Relaxed structures from a DFT study of an O dangling bond (backed by one Si) near the interface of SiO2 on Si(001) (model 2)

They can include metastable forms and reference structures, such as a clean host or a free molecule. Learned potentials proposed many of the starting structures, and made any amorphous part.

A periodic cell (H11O168Si334, net moment 1 μB), relaxed in HSE06:
513
Lattice="12.1738 12.1738 0 -12.1738 12.1738 0 0.0833 -0.0539 29.9199" pbc="T T T"
H -0.066 8.147 0.064
H -0.068 20.346 0.076
Si -3.127 6.94 0.222
Si -3.128 19.124 0.219
Si -5.145 10.744 0.558
Si 7.024 10.739 0.56
Si 4.133 5.261 0.697
O -4.336 7.918 0.695
O 7.83 7.907 0.719
Si 4.108 17.424 0.686
Si 0.93 12.574 0.843
O -3.571 5.562 0.941
Si -11.25 12.57 0.857
O -3.546 17.727 0.918
Si -2.12 3 1.103
O 3.948 6.816 1.097
Si -1.025 7.738 1.103
Si -2.125 15.172 1.111
O 3.898 18.973 1.089
Si -1.029 19.922 1.108
Si 0.02 4.077 1.206
O -10.133 11.419 1.172
O 2.046 11.425 1.172
H -8.654 13.402 1.176
H 3.527 13.397 1.167
Si -7.266 13.929 1.235
Si 4.914 13.926 1.245
Si 0.008 16.262 1.239
Si -1.262 11.631 1.291
Si 10.904 11.629 1.294
O 2.992 9.098 1.908
O 2.989 21.269 1.908
Si -4.86 8.842 1.962
Si 7.31 8.842 1.976
Si -3.436 4.585 2.247
Si -6.025 12.226 2.226
Si 6.152 12.221 2.232
Si -3.437 16.767 2.241
Si 1.13 2.332 2.312
Si 1.128 14.506 2.312
Si 3.559 7.656 2.438
Si -7.428 15.927 2.385
Si 4.742 15.929 2.382
Si 3.547 19.824 2.435
Si -0.118 6.05 2.459
Si -1.176 9.638 2.483
Si -9.658 10.558 2.475
Si 2.516 10.56 2.474
Si -2.252 13.315 2.503
Si 9.919 13.319 2.501
Si -0.128 18.238 2.477
Si -1.183 21.814 2.492
Si -6.583 8.005 3.527
Si 5.591 8.013 3.543
Si -5.432 16.447 3.546
Si 6.741 16.442 3.547
Si -3.14 9.184 3.634
Si 9.029 9.188 3.644
Si -7.815 11.494 3.626
Si 4.357 11.495 3.63
Si -4.245 12.83 3.649
Si 2.96 3.001 3.687
Si 1.798 6.668 3.7
Si 7.93 12.832 3.653
Si 2.957 15.176 3.686
Si 1.793 18.847 3.711
Si -1.893 5.452 3.827
Si 0.638 10.214 3.841
Si -1.904 17.633 3.833
Si 0.637 22.389 3.844
Si -0.528 1.813 3.887
Si -0.527 13.984 3.889
Si -6.04 6.123 4.904
Si 6.133 6.123 4.909
Si -2.531 7.345 5.048
Si -7.233 9.716 5.031
Si 4.941 9.722 5.04
Si -3.68 10.991 5.027
Si 8.493 10.995 5.034
Si -8.494 13.335 4.981
Si 3.679 13.338 4.982
Si -4.861 14.651 4.998
Si 7.309 14.65 5.002
Si 2.392 4.834 5.053
Si 0.049 12.101 5.136
Si 2.391 17.008 5.055
Si -2.537 19.522 5.058
Si 0.049 24.278 5.136
Si -1.201 3.654 5.168
Si 1.226 8.418 5.171
Si -1.203 15.829 5.165
Si 1.224 20.596 5.179
Si 4.291 5.475 6.311
Si 4.292 17.65 6.309
Si -4.314 6.698 6.408
Si -0.67 7.881 6.435
Si -9.068 9.091 6.41
Si 3.103 9.089 6.41
Si -5.466 10.358 6.413
Si 6.708 10.363 6.421
Si -1.837 11.535 6.409
Si 10.339 11.538 6.412
Si -10.277 12.735 6.42
Si 1.895 12.734 6.42
Si -6.684 14.003 6.352
Si 5.487 14.002 6.357
Si -3.06 15.205 6.432
Si 9.113 15.205 6.433
Si -4.318 18.873 6.416
Si -0.673 20.057 6.44
Si 0.62 4.269 6.49
Si 0.618 16.443 6.49
Si 3.682 7.267 7.747
Si -6.075 12.186 7.74
Si 6.097 12.189 7.746
Si -7.29 15.831 7.717
Si 4.883 15.832 7.718
Si 3.683 19.441 7.746
Si 1.254 2.396 7.771
Si -3.672 4.87 7.768
Si -0.029 6.086 7.82
Si -4.891 8.526 7.769
Si 7.28 8.528 7.774
Si -1.233 9.723 7.781
Si -9.69 10.918 7.775
Si 2.483 10.917 7.775
Si -2.432 13.364 7.763
Si 9.742 13.366 7.764
Si 1.252 14.569 7.77
Si -3.671 17.043 7.769
Si -0.03 18.26 7.821
Si -1.234 21.899 7.784
Si -0.585 1.776 9.116
Si 3.071 3.035 9.114
Si 1.836 6.712 9.12
Si -6.707 7.913 9.13
Si 5.465 7.914 9.133
Si -3.063 9.115 9.123
Si 9.111 9.117 9.126
Si 0.622 10.329 9.113
Si -7.879 11.57 9.117
Si 4.292 11.57 9.12
Si -4.25 12.755 9.109
Si 7.925 12.757 9.112
Si -0.586 13.948 9.115
Si 3.069 15.209 9.114
Si -5.485 16.42 9.125
Si 6.689 16.421 9.125
Si 1.836 18.886 9.12
Si 0.624 22.504 9.113
Si -1.853 5.458 9.154
Si -1.853 17.631 9.155
Si -1.226 3.596 10.458
Si 2.445 4.872 10.451
Si -6.073 6.097 10.472
Si 6.101 6.096 10.472
Si -2.445 7.314 10.487
Si 1.229 8.533 10.502
Si -7.301 9.755 10.483
Si 4.872 9.755 10.486
Si -3.644 10.943 10.484
Si 8.529 10.944 10.486
Si 0.022 12.13 10.505
Si -8.503 13.375 10.488
Si 3.669 13.375 10.488
Si -4.883 14.56 10.46
Si 7.291 14.562 10.461
Si -1.227 15.769 10.458
Si 2.444 17.045 10.451
Si -2.445 19.488 10.487
Si 1.229 20.707 10.502
Si 0.023 24.305 10.505
Si 0.604 4.248 11.778
Si 4.276 5.48 11.809
Si -4.261 6.727 11.846
Si -0.626 7.937 11.846
Si -5.476 10.367 11.832
Si 6.698 10.367 11.833
Si -3.053 15.129 11.804
Si 9.121 15.13 11.804
Si 0.604 16.421 11.778
Si 4.276 17.654 11.809
Si -4.261 18.901 11.846
Si -0.626 20.111 11.847
Si -9.126 9.187 11.857
Si 3.046 9.187 11.858
Si -1.808 11.499 11.862
Si 10.367 11.499 11.863
Si -10.313 12.737 11.866
Si 1.86 12.737 11.867
Si -6.686 13.961 11.86
Si 5.488 13.961 11.859
Si 1.25 2.439 13.124
Si -3.67 4.819 13.078
Si -0.049 6.067 13.117
Si 3.691 7.335 13.128
Si 1.249 14.613 13.125
Si -3.67 16.992 13.078
Si -0.049 18.24 13.117
Si 3.69 19.509 13.127
Si -4.821 8.601 13.206
Si 7.353 8.601 13.206
Si -2.461 13.304 13.197
Si 9.713 13.305 13.198
Si -7.266 15.828 13.162
Si 4.907 15.828 13.161
Si -1.19 9.72 13.313
Si -9.741 10.942 13.338
Si 2.432 10.943 13.338
Si -6.138 12.122 13.255
Si 6.035 12.122 13.254
Si -1.189 21.894 13.314
Si -0.574 1.791 14.432
Si -1.899 5.418 14.447
Si 1.803 6.739 14.36
Si -0.575 13.965 14.433
Si -1.9 17.591 14.448
Si 1.802 18.913 14.36
Si 3.084 3.035 14.478
Si -6.654 7.959 14.494
Si 5.52 7.959 14.494
Si 3.085 15.209 14.478
Si -5.427 16.433 14.513
Si 6.746 16.434 14.512
Si -4.299 12.686 14.584
Si 7.874 12.685 14.584
Si -3.038 9.165 14.687
Si 9.136 9.165 14.688
Si -7.906 11.496 14.738
Si 4.269 11.496 14.738
Si 0.603 10.344 14.755
Si 0.604 22.518 14.755
Si 2.548 4.981 15.662
Si 2.548 17.155 15.661
Si -1.201 3.592 15.759
Si -5.814 6.201 15.788
Si -2.77 7.108 15.841
Si -4.771 14.609 15.836
Si 7.402 14.608 15.835
Si -1.203 15.766 15.761
Si -5.814 18.375 15.788
Si -2.77 19.282 15.843
Si -8.509 13.457 15.94
Si 3.666 13.456 15.94
Si -0.019 0.146 15.998
Si 1.16 8.344 15.956
Si -0.021 12.319 15.998
Si 1.159 20.517 15.957
Si -7.313 9.564 16.101
Si 4.862 9.564 16.101
Si -3.684 10.982 16.142
Si 8.489 10.981 16.142
O -4.301 6.652 16.405
O -4.301 18.826 16.406
Si 0.615 4.483 16.918
Si 0.616 16.654 16.916
Si 4.23 6.033 16.992
Si 4.229 18.206 16.992
Si -0.69 7.281 17.102
Si -0.691 19.453 17.105
Si -2.067 12.446 17.226
Si 10.107 12.445 17.222
Si -6.612 14.16 17.174
Si 5.562 14.159 17.175
Si -2.824 14.77 17.171
Si 9.352 14.768 17.165
Si 3.212 8.213 17.267
Si -10.381 13.099 17.325
Si 1.794 13.096 17.323
Si 3.211 20.387 17.268
Si -5.429 9.964 17.529
Si 6.745 9.963 17.532
O -0.056 5.847 17.559
O -0.054 18.018 17.558
O -6.857 15.514 18.038
O 5.316 15.513 18.039
H -10.012 11.977 18.223
H 2.162 11.974 18.222
O -6.171 13.025 18.239
O 6.006 13.025 18.24
Si 1.466 3.016 18.487
O -0.847 8.059 18.509
Si 1.466 15.186 18.484
O -0.847 20.223 18.517
O -3.048 3.353 18.628
O -3.051 15.53 18.633
Si 4.277 4.408 18.664
Si 4.274 16.581 18.663
O 2.999 8.496 18.876
O 2.995 20.669 18.877
O 2.9 3.617 18.998
Si -6.158 11.614 19.007
Si 6.018 11.614 19.009
O 2.898 15.789 18.998
O -2.235 10.161 19.144
O 9.949 10.16 19.14
Si -4.893 8.407 19.342
Si 7.282 8.408 19.348
O -3.341 7.864 19.417
Si -1.672 11.656 19.384
Si 10.506 11.657 19.38
O -3.34 20.043 19.427
O -5.917 7.138 19.49
O 6.26 7.137 19.497
Si -1.924 8.64 19.534
Si -1.92 20.814 19.54
O -7.641 11.373 19.621
O 4.536 11.379 19.628
O 0.496 2.961 19.783
O -0.107 11.699 19.85
O 0.492 15.123 19.776
O -0.102 23.879 19.845
O 4.886 4.941 20.062
O 4.882 17.117 20.06
O -5.108 11.703 20.24
O 7.07 11.701 20.241
Si -3.264 15.378 20.235
Si 8.911 15.377 20.229
Si 2.943 8.314 20.485
O 7.909 14.148 20.51
O -4.269 14.151 20.512
Si 2.941 20.488 20.486
Si 5.387 6.361 20.638
H -5.113 9.226 20.554
H 7.056 9.229 20.558
O -2.527 12.233 20.634
O 9.653 12.231 20.631
Si 5.385 18.537 20.633
O -9.841 12.191 20.808
O 2.33 12.188 20.805
O -1.844 2.892 20.927
O 1.447 7.904 20.938
O -1.844 15.061 20.928
O 1.447 20.073 20.942
O -3.923 4.489 20.966
O 4.074 7.254 20.984
O -1.193 8.653 20.963
Si -8.516 11.262 20.969
Si 3.657 11.262 20.972
Si -4.049 12.634 21.015
Si 8.13 12.632 21.014
O -3.916 16.664 20.98
O 4.075 19.432 20.983
O -1.187 20.835 20.968
Si -0.263 2.77 21.183
O -8.931 9.726 21.189
O 3.249 9.724 21.189
Si -11.419 12.115 21.169
Si 0.753 12.112 21.171
Si -0.263 14.94 21.18
Si 0.03 7.913 21.718
Si 0.031 20.086 21.724
O 0.187 1.331 21.754
O -0.449 6.378 21.815
O 0.188 13.503 21.755
O -0.46 18.556 21.822
O -5.857 5.987 21.912
O -5.858 18.159 21.918
O -7.62 11.696 22.23
O 4.543 11.695 22.241
O 0.121 3.859 22.293
O 0.624 10.996 22.302
O 0.128 16.037 22.279
Si -4.831 16.953 22.301
Si 7.34 16.951 22.288
O 0.617 23.174 22.299
H -4.23 12.495 22.461
H 7.951 12.493 22.46
O -5.591 15.585 22.743
O 6.573 15.587 22.73
Si -0.169 5.289 22.956
Si -0.173 17.458 22.955
O 0.118 8.641 23.17
O 0.128 20.818 23.175
O -3.932 5.201 23.57
Si 0.04 10.212 23.567
O -3.939 17.385 23.589
Si 0.034 22.39 23.564
O 1.147 5.775 23.74
O -7.199 13.736 23.733
O 4.971 13.734 23.739
O 1.132 17.952 23.744
O -1.472 10.737 23.817
O 10.689 10.723 23.807
Si -7.571 12.174 23.765
Si 4.601 12.171 23.776
O -1.376 5.303 24.012
O -1.377 17.454 24.011
Si -6.072 14.818 24.087
Si 6.101 14.819 24.076
O -9.027 11.913 24.417
O 3.155 11.906 24.448
Si -2.762 4.791 24.617
O -6.465 11.389 24.626
O 5.721 11.394 24.627
Si -2.763 16.965 24.629
O -2.624 3.181 24.762
O -3.977 10.626 24.801
O 8.193 10.591 24.808
O -4.856 14.044 24.837
O 7.324 14.052 24.823
O -2.641 15.356 24.78
O 5.452 6.368 24.95
O 0.967 10.496 24.868
O 0.949 22.698 24.87
O -5.865 8.872 24.964
O 6.264 8.867 24.97
Si -2.46 11.095 25.046
Si 9.705 11.079 25.039
O 3.211 17.386 25.038
O 5.579 18.527 24.954
O -6.718 15.922 25.057
O 5.46 15.917 25.057
O 3.14 5.067 25.155
Si 1.578 5.418 25.237
O -2.534 12.711 25.234
O 9.628 12.698 25.214
Si 1.63 17.571 25.214
Si -5.461 10.383 25.364
Si 6.702 10.367 25.367
Si 8.821 14.087 25.445
Si 4.688 5.065 25.534
Si -9.818 11.031 25.499
Si 2.376 10.981 25.508
Si -3.361 14.087 25.466
Si 4.724 17.265 25.497
O 0.95 16.152 25.643
O 0.772 4.064 25.687
Si -6.165 7.597 25.887
Si 5.969 7.582 25.886
O 3.283 9.709 25.925
O -8.921 9.771 25.956
O -3.005 5.479 26.067
O -2.977 17.661 26.078
O 1.264 6.684 26.189
O -9.503 14.508 26.194
O 1.261 18.79 26.217
O -1.878 10.193 26.252
O 10.305 10.197 26.25
O 2.892 14.619 26.548
Si 1.217 2.912 26.733
O 7.315 7.2 26.689
O -4.85 7.231 26.751
O -10.084 11.896 26.841
Si 1.365 15.08 26.79
O 0.296 1.58 26.934
O -7.378 7.911 26.904
O 2.124 11.768 26.891
O 0.429 13.736 26.86
O 4.817 7.906 26.968
O -5.535 10.527 26.993
O 6.636 10.524 26.996
O 8.761 14.372 27.031
O 4.77 5.15 27.139
O -3.438 14.367 27.052
O 4.735 17.317 27.112
H 3.604 14.788 27.169
Si -3.927 6.022 27.283
Si -8.479 9.003 27.316
Si 3.701 9 27.327
Si -3.917 18.207 27.278
O -0.178 8.505 27.523
O -0.184 20.658 27.512
Si 1.069 7.441 27.607
Si -1.061 9.879 27.596
Si 1.068 19.594 27.608
Si -1.064 22.031 27.595
Si -11.331 12.415 27.719
Si 0.886 12.405 27.697
O -4.844 16.982 27.793
O 7.296 16.968 27.768
O -0.173 11.203 27.878
O -0.155 23.341 27.89
O 2.396 8.301 27.975
O 2.395 20.465 27.955
O 1.33 3.662 28.138
O -6.66 15.071 28.091
O 5.417 15.076 28.097
O 1.173 15.861 28.174
Si -6.377 16.655 28.171
Si 5.761 16.666 28.156
O -6.706 12.439 28.297
O 5.485 12.453 28.293
O -7.762 10.02 28.363
O 4.399 10.047 28.357
Si -6.356 10.85 28.381
Si 5.815 10.855 28.381
O -3.057 6.588 28.532
O -2.855 12.314 28.525
O 9.291 12.321 28.532
Si 8.865 13.881 28.55
O -3.067 18.815 28.523
Si -3.312 13.865 28.566
O 0.896 6.24 28.701
O 0.894 18.442 28.749
O -2.175 9.78 28.789
O -2.184 21.955 28.783
Si -6.319 13.823 29.051
Si 5.849 13.834 29.059
O -10.929 12.902 29.206
O 1.263 12.903 29.193
Si 1.335 4.773 29.295
O -4.723 13.893 29.341
O 7.442 13.972 29.3
Si 1.299 16.96 29.325
O -2.321 2.645 29.415
O -2.332 14.818 29.426
Si -2.779 11.086 29.614
Si 9.387 11.086 29.614
O -6.679 17.273 29.625
O 5.472 17.287 29.609
O 2.865 4.787 29.839
O 2.858 16.92 29.805
